Relaxed crystal structures

GaNbWS5 (P63mc), relaxed in r2SCAN+rVV10:
{"group": "P6_3mc", "cell": {"a": 3.343, "c": 30.945}, "sites": [["Ga", "2a", 0, 0, 0], ["Nb", "2a", 0, 0, 0.1801], ["W", "2b", "1/3", "2/3", 0.3712], ["S", "2a", 0, 0, 0.3229], ["S", "2a", 0, 0, 0.4204], ["S", "2b", "1/3", "2/3", 0.0377], ["S", "2b", "1/3", "2/3", 0.63], ["S", "2b", "1/3", "2/3", 0.7302]]}

GaNbWS5 (Pm), relaxed in r2SCAN+rVV10:
{"group": "Pm", "cell": {"a": 6.468, "b": 26.285, "c": 6.478, "beta": 119.95}, "sites": [["Ga", "2c", 0, 0.0465, 0], ["Ga", "2c", 0.3368, 0.0465, 0.663], ["Ga", "2c", 0.6739, 0.0465, 0.3368], ["S", "2c", 0.3372, 0.0821, 0.0002], ["S", "2c", 0.0035, 0.0852, 0.3332], ["S", "2c", 0.6703, 0.0851, 0.6665], ["S", "2c", 0.3279, 0.2101, 0.4891], ["S", "2c", 0.8235, 0.2101, 0.489], ["S", "2c", 0.3202, 0.21, 0.9784], ["S", "2c", 0.8206, 0.2075, 0.9792], ["Nb", "2c", 0.1479, 0.2687, 0.1442], ["Nb", "2c", 0.6584, 0.2687, 0.1442], ["W", "2c", 0.1567, 0.2688, 0.6512], ["W", "2c", 0.6609, 0.2686, 0.6596], ["S", "2c", 0.3277, 0.3269, 0.489], ["S", "2c", 0.8235, 0.3269, 0.489], ["S", "2c", 0.3203, 0.328, 0.9784], ["S", "2c", 0.8204, 0.3295, 0.9787], ["S", "2c", 0.4921, 0.4407, 0.3217], ["S", "2c", 0.992, 0.4392, 0.3215], ["S", "2c", 0.4853, 0.4417, 0.8114], ["S", "2c", 0.9885, 0.4417, 0.8114], ["Nb", "1b", 0.1549, 0.5, 0.1563], ["Nb", "1b", 0.6638, 0.5, 0.1563], ["W", "1b", 0.1518, 0.5, 0.6411], ["W", "1b", 0.6552, 0.5, 0.648]]}

GaNbWS5 (P3), relaxed in r2SCAN+rVV10:
{"group": "P3", "cell": {"a": 6.489, "c": 26.185}, "sites": [["S", "3d", 0.6664, -0.0001, 0], ["Ga", "3d", 0.335, -0.0001, 0.0373], ["S", "3d", 0.3399, 0.0003, 0.1211], ["Ga", "1a", 0, 0, 0.1318], ["S", "1a", 0, 0, 0.2382], ["S", "3d", 0.5044, 0.0046, 0.2374], ["Nb", "1b", "1/3", "2/3", 0.2973], ["W", "3d", 0.3414, 0.1699, 0.2965], ["S", "1a", 0, 0, 0.351], ["S", "3d", 0.5035, 0.0055, 0.357], ["Ga", "1a", 0, 0, 0.4412], ["S", "1c", "2/3", "1/3", 0.4953], ["S", "3d", 0.1659, 0.3317, 0.4957], ["Nb", "1b", "1/3", "2/3", 0.5563], ["Nb", "3d", 0.3398, 0.1699, 0.5572], ["S", "1c", "2/3", "1/3", 0.6189], ["S", "3d", 0.1673, 0.3346, 0.6194], ["Ga", "1a", 0, 0, 0.6688], ["S", "1a", 0, 0, 0.7562], ["S", "3d", 0.5017, 0.0045, 0.751], ["Nb", "1b", "1/3", "2/3", 0.8109], ["W", "3d", 0.3414, 0.1713, 0.811], ["S", "1a", 0, 0, 0.8686], ["S", "3d", 0.5017, 0.0061, 0.8707]]}

GaNbWS5 (P3), relaxed in r2SCAN+rVV10:
{"group": "P3", "cell": {"a": 9.726, "c": 19.087}, "sites": [["S", "1c", "2/3", "1/3", 0], ["S", "3d", 0.0947, 0.4762, -0.0114], ["S", "3d", 0.2411, 0.1918, -0.0103], ["Ga", "1a", 0, 0, 0.0317], ["Ga", "3d", 0.4243, 0.1355, 0.0468], ["Ga", "3d", 0.569, 0.8545, 0.0415], ["S", "1a", 0, 0, 0.1537], ["S", "3d", 0.4251, 0.1426, 0.1619], ["S", "3d", 0.5586, 0.8695, 0.1557], ["Ga", "3d", 0.7331, 0.8037, 0.1888], ["S", "3d", 0.1113, 0.2253, 0.3131], ["S", "3d", 0.4469, 0.891, 0.3156], ["S", "3d", 0.7837, 0.556, 0.3169], ["W", "1a", 0, 0, 0.3934], ["Nb", "1b", "1/3", "2/3", 0.3976], ["Nb", "1c", "2/3", "1/3", 0.3983], ["Nb", "3d", 0.3336, 0.0012, 0.3978], ["W", "3d", 0.6655, -0.0026, 0.3973], ["S", "3d", 0.1102, 0.216, 0.4767], ["S", "3d", 0.4496, 0.8936, 0.4809], ["S", "3d", 0.7851, 0.5615, 0.4809], ["Nb", "1b", "1/3", "2/3", 0.5644], ["Nb", "1c", "2/3", "1/3", 0.5638], ["S", "3d", 0.2266, 0.1128, 0.6474], ["S", "3d", 0.5626, 0.7812, 0.6492], ["S", "3d", 0.8944, 0.4469, 0.6487], ["Nb", "1a", 0, 0, 0.7287], ["Nb", "1b", "1/3", "2/3", 0.7316], ["Nb", "1c", "2/3", "1/3", 0.7317], ["W", "3d", 0.3335, 0.0021, 0.7298], ["W", "3d", 0.6692, 0.0029, 0.7296], ["S", "3d", 0.2262, 0.1124, 0.8111], ["S", "3d", 0.5627, 0.7821, 0.8114], ["S", "3d", 0.8943, 0.4474, 0.8122]]}

GaNbWS5 (P1), relaxed in r2SCAN+rVV10:
{"group": "P1", "cell": {"a": 9.729, "b": 9.724, "c": 19.088, "alpha": 89.84, "beta": 86.33, "gamma": 120}, "sites": [["S", "1a", 0.3278, 0.4556, 0.992], ["S", "1a", 0.7547, 0.6011, 0.9885], ["S", "1a", 0.1914, 0.7477, 0.9882], ["S", "1a", 0.615, 0.8817, 0.9914], ["S", "1a", 0.043, 0.0305, 0.9986], ["S", "1a", 0.471, 0.1723, 0.9901], ["S", "1a", 0.8974, 0.3086, 0.988], ["Ga", "1a", 0.08, 0.2671, 0.047], ["Ga", "1a", 0.5126, 0.4042, 0.0453], ["Ga", "1a", 0.9399, 0.5474, 0.031], ["Ga", "1a", 0.3678, 0.6893, 0.0393], ["Ga", "1a", 0.7947, 0.8291, 0.0476], ["Ga", "1a", 0.2284, 0.9787, 0.047], ["Ga", "1a", 0.6494, 0.1169, 0.0429], ["S", "1a", 0.0597, 0.2528, 0.1626], ["S", "1a", 0.4806, 0.38, 0.1602], ["S", "1a", 0.9202, 0.5464, 0.1479], ["S", "1a", 0.3558, 0.6782, 0.1588], ["S", "1a", 0.7795, 0.8282, 0.1626], ["S", "1a", 0.2013, 0.9664, 0.162], ["S", "1a", 0.6517, 0.109, 0.1573], ["Ga", "1a", 0.4007, 0.931, 0.188], ["Ga", "1a", 0.7075, 0.5791, 0.1909], ["Ga", "1a", 0.0955, 0.4881, 0.1927], ["S", "1a", 0.0429, 0.1928, 0.3207], ["S", "1a", 0.3674, 0.2001, 0.3176], ["S", "1a", 0.7083, 0.196, 0.3176], ["S", "1a", 0.0418, 0.5281, 0.314], ["S", "1a", 0.3714, 0.5246, 0.3168], ["S", "1a", 0.7091, 0.5372, 0.3148], ["S", "1a", 0.0329, 0.8665, 0.3176], ["S", "1a", 0.3795, 0.8745, 0.3151], ["S", "1a", 0.7115, 0.8748, 0.3191], ["W", "1a", -0.0862, -0.0319, 0.4022], ["Nb", "1a", 0.2512, 0.6361, 0.3968], ["Nb", "1a", 0.5806, 0.301, 0.3976], ["Nb", "1a", 0.2423, -0.0315, 0.3993], ["Nb", "1a", -0.0828, 0.2989, 0.4002], ["Nb", "1a", 0.582, 0.6419, 0.3992], ["W", "1a", 0.5846, -0.0292, 0.3999], ["W", "1a", -0.0816, 0.6405, 0.397], ["W", "1a", 0.2462, 0.3016, 0.4016], ["S", "1a", 0.0133, 0.1802, 0.484], ["S", "1a", 0.6798, 0.8556, 0.4831], ["S", "1a", 0.0054, 0.8452, 0.4821], ["S", "1a", 0.3495, 0.8559, 0.4806], ["S", "1a", 0.0097, 0.52, 0.4799], ["S", "1a", 0.3456, 0.5152, 0.4828], ["S", "1a", 0.6853, 0.5236, 0.479], ["S", "1a", 0.3411, 0.1838, 0.4826], ["S", "1a", 0.679, 0.1806, 0.4822], ["Nb", "1a", 0.2195, 0.6245, 0.5653], ["Nb", "1a", 0.5558, 0.2918, 0.5646], ["S", "1a", 0.0989, 0.0632, 0.6486], ["S", "1a", 0.7596, 0.064, 0.6491], ["S", "1a", 0.7593, 0.7242, 0.649], ["S", "1a", 0.4347, 0.7313, 0.6506], ["S", "1a", 0.0909, 0.7315, 0.6506], ["S", "1a", 0.0909, 0.3878, 0.6505], ["S", "1a", 0.7677, 0.3977, 0.6502], ["S", "1a", 0.4266, 0.3981, 0.6496], ["S", "1a", 0.4253, 0.0555, 0.6499], ["Nb", "1a", -0.1412, -0.0566, 0.7306], ["Nb", "1a", 0.1917, 0.6096, 0.733], ["Nb", "1a", 0.5254, 0.2758, 0.733], ["W", "1a", 0.1919, -0.0547, 0.7311], ["W", "1a", -0.1434, 0.2743, 0.7315], ["W", "1a", 0.5275, 0.6094, 0.7313], ["W", "1a", 0.5276, -0.0548, 0.7314], ["W", "1a", -0.1442, 0.6096, 0.7314], ["W", "1a", 0.1929, 0.2741, 0.7307], ["S", "1a", 0.0716, 0.0493, 0.8128], ["S", "1a", 0.7317, 0.0495, 0.8136], ["S", "1a", 0.7309, 0.7096, 0.8134], ["S", "1a", 0.4068, 0.7164, 0.8134], ["S", "1a", 0.0626, 0.7166, 0.8131], ["S", "1a", 0.0651, 0.3733, 0.8128], ["S", "1a", 0.739, 0.3828, 0.8141], ["S", "1a", 0.3976, 0.3818, 0.8133], ["S", "1a", 0.3968, 0.0403, 0.8136]]}

GaNbWS5 (Pm), relaxed in r2SCAN+rVV10:
{"group": "Pm", "cell": {"a": 5.662, "b": 3.35, "c": 15.651, "beta": 97.04}, "sites": [["Ga", "1a", 0.043, 0, 0.0696], ["Ga", "1b", 0.5031, 0.5, 0.952], ["S", "1a", 0.4426, 0, 1.0429], ["S", "1b", 0.9209, 0.5, -0.0213], ["S", "1a", 0.0782, 0, 0.2152], ["S", "1b", 0.5962, 0.5, 0.2164], ["W", "1a", 0.7839, 0, 0.3142], ["Nb", "1b", 0.2923, 0.5, 0.3139], ["S", "1a", 0.1514, 0, 0.4127], ["S", "1b", 0.6618, 0.5, 0.4141], ["S", "1b", 0.4388, 0.5, 0.8065], ["S", "1a", 0.9558, 0, 0.8053], ["W", "1b", 0.0773, 0.5, 0.7076], ["Nb", "1a", 0.586, 0, 0.7077], ["S", "1b", 0.378, 0.5, 0.6088], ["S", "1a", 0.8877, 0, 0.6077]]}

GaNbWS5 (P1), no spin, relaxed in r2SCAN+rVV10:
{"group": "P1", "cell": {"a": 9.717, "b": 9.711, "c": 19.058, "alpha": 89.72, "beta": 86.4, "gamma": 120}, "sites": [["S", "1a", 0.3278, 0.4556, 0.992], ["S", "1a", 0.7547, 0.6011, 0.9887], ["S", "1a", 0.1915, 0.7478, 0.9883], ["S", "1a", 0.615, 0.8818, 0.9914], ["S", "1a", 0.043, 0.0306, 0.9986], ["S", "1a", 0.4709, 0.1723, 0.9901], ["S", "1a", 0.8975, 0.3087, 0.988], ["Ga", "1a", 0.08, 0.2669, 0.0473], ["Ga", "1a", 0.5125, 0.4039, 0.0456], ["Ga", "1a", 0.9399, 0.5473, 0.0312], ["Ga", "1a", 0.3679, 0.6891, 0.0396], ["Ga", "1a", 0.7948, 0.829, 0.0478], ["Ga", "1a", 0.2283, 0.9785, 0.0472], ["Ga", "1a", 0.6494, 0.1169, 0.0431], ["S", "1a", 0.0595, 0.2515, 0.163], ["S", "1a", 0.4802, 0.379, 0.1606], ["S", "1a", 0.92, 0.5456, 0.1483], ["S", "1a", 0.3558, 0.6773, 0.1593], ["S", "1a", 0.7795, 0.8278, 0.163], ["S", "1a", 0.2007, 0.9653, 0.1624], ["S", "1a", 0.6517, 0.1086, 0.1577], ["Ga", "1a", 0.4005, 0.9301, 0.1884], ["Ga", "1a", 0.7073, 0.5783, 0.1913], ["Ga", "1a", 0.0953, 0.4868, 0.1932], ["S", "1a", 0.0424, 0.1909, 0.3216], ["S", "1a", 0.367, 0.1982, 0.3182], ["S", "1a", 0.708, 0.194, 0.3183], ["S", "1a", 0.0414, 0.5263, 0.3149], ["S", "1a", 0.371, 0.5225, 0.3177], ["S", "1a", 0.709, 0.5354, 0.3155], ["S", "1a", 0.0327, 0.8647, 0.3185], ["S", "1a", 0.3792, 0.8726, 0.3159], ["S", "1a", 0.7112, 0.8728, 0.32], ["W", "1a", -0.0865, -0.034, 0.4034], ["Nb", "1a", 0.251, 0.634, 0.3975], ["Nb", "1a", 0.5803, 0.2988, 0.3978], ["Nb", "1a", 0.2427, -0.0334, 0.4004], ["Nb", "1a", -0.0835, 0.2969, 0.4014], ["Nb", "1a", 0.5815, 0.6391, 0.4002], ["W", "1a", 0.5838, -0.0313, 0.401], ["W", "1a", -0.0821, 0.6379, 0.398], ["W", "1a", 0.2462, 0.2993, 0.4028], ["S", "1a", 0.0131, 0.178, 0.4853], ["S", "1a", 0.6789, 0.8527, 0.4842], ["S", "1a", 0.0055, 0.8426, 0.4832], ["S", "1a", 0.3485, 0.8522, 0.4826], ["S", "1a", 0.0104, 0.5179, 0.4818], ["S", "1a", 0.3444, 0.5127, 0.4845], ["S", "1a", 0.6844, 0.5196, 0.4807], ["S", "1a", 0.342, 0.182, 0.4843], ["S", "1a", 0.6776, 0.1783, 0.484], ["Nb", "1a", 0.2197, 0.6218, 0.566], ["Nb", "1a", 0.5557, 0.289, 0.5648], ["S", "1a", 0.0996, 0.0604, 0.648], ["S", "1a", 0.7596, 0.0612, 0.6485], ["S", "1a", 0.759, 0.7206, 0.6483], ["S", "1a", 0.4334, 0.7274, 0.6495], ["S", "1a", 0.0918, 0.7276, 0.6494], ["S", "1a", 0.092, 0.3865, 0.6494], ["S", "1a", 0.7666, 0.394, 0.649], ["S", "1a", 0.4274, 0.3945, 0.6484], ["S", "1a", 0.4263, 0.0537, 0.6487], ["Nb", "1a", -0.141, -0.06, 0.73], ["Nb", "1a", 0.1917, 0.6061, 0.7334], ["Nb", "1a", 0.5254, 0.2723, 0.7329], ["W", "1a", 0.1924, -0.0585, 0.7306], ["W", "1a", -0.1431, 0.2714, 0.731], ["W", "1a", 0.5271, 0.6056, 0.7309], ["W", "1a", 0.5274, -0.0584, 0.7309], ["W", "1a", -0.1439, 0.6058, 0.7308], ["W", "1a", 0.1934, 0.2713, 0.7301], ["S", "1a", 0.0718, 0.0454, 0.8124], ["S", "1a", 0.732, 0.0457, 0.8132], ["S", "1a", 0.7311, 0.7058, 0.8129], ["S", "1a", 0.407, 0.7127, 0.8133], ["S", "1a", 0.0625, 0.7128, 0.813], ["S", "1a", 0.0651, 0.3693, 0.8127], ["S", "1a", 0.7391, 0.379, 0.8139], ["S", "1a", 0.3976, 0.3779, 0.8132], ["S", "1a", 0.3969, 0.0364, 0.8135]]}

GaNbWS5 (P-1), relaxed in r2SCAN+rVV10:
{"group": "P-1", "cell": {"a": 5.7, "b": 6.619, "c": 15.792, "alpha": 95.28, "beta": 100.23, "gamma": 90.33}, "sites": [["Ga", "2i", 0.0753, 0.3295, 0.4415], ["Ga", "2i", 0.3575, 0.8345, 0.417], ["Nb", "2i", 0.4035, 0.2036, 0.8021], ["Nb", "2i", 0.4101, 0.7042, 0.8005], ["W", "2i", 0.0998, 0.5478, 0.1975], ["W", "2i", 0.0998, 0.0403, 0.1971], ["S", "2i", 0.0049, 0.1844, 0.702], ["S", "2i", 0.0156, 0.6869, 0.7061], ["S", "2i", 0.1123, 0.2285, 0.9018], ["S", "2i", 0.1163, 0.7274, 0.8989], ["S", "2i", 0.2468, 0.0882, 0.5159], ["S", "2i", 0.2756, 0.6061, 0.5127], ["S", "2i", 0.3755, 0.5231, 0.0969], ["S", "2i", 0.3755, 0.0231, 0.0965], ["S", "2i", 0.4685, 0.0628, 0.2996], ["S", "2i", 0.4689, 0.5762, 0.2999]]}
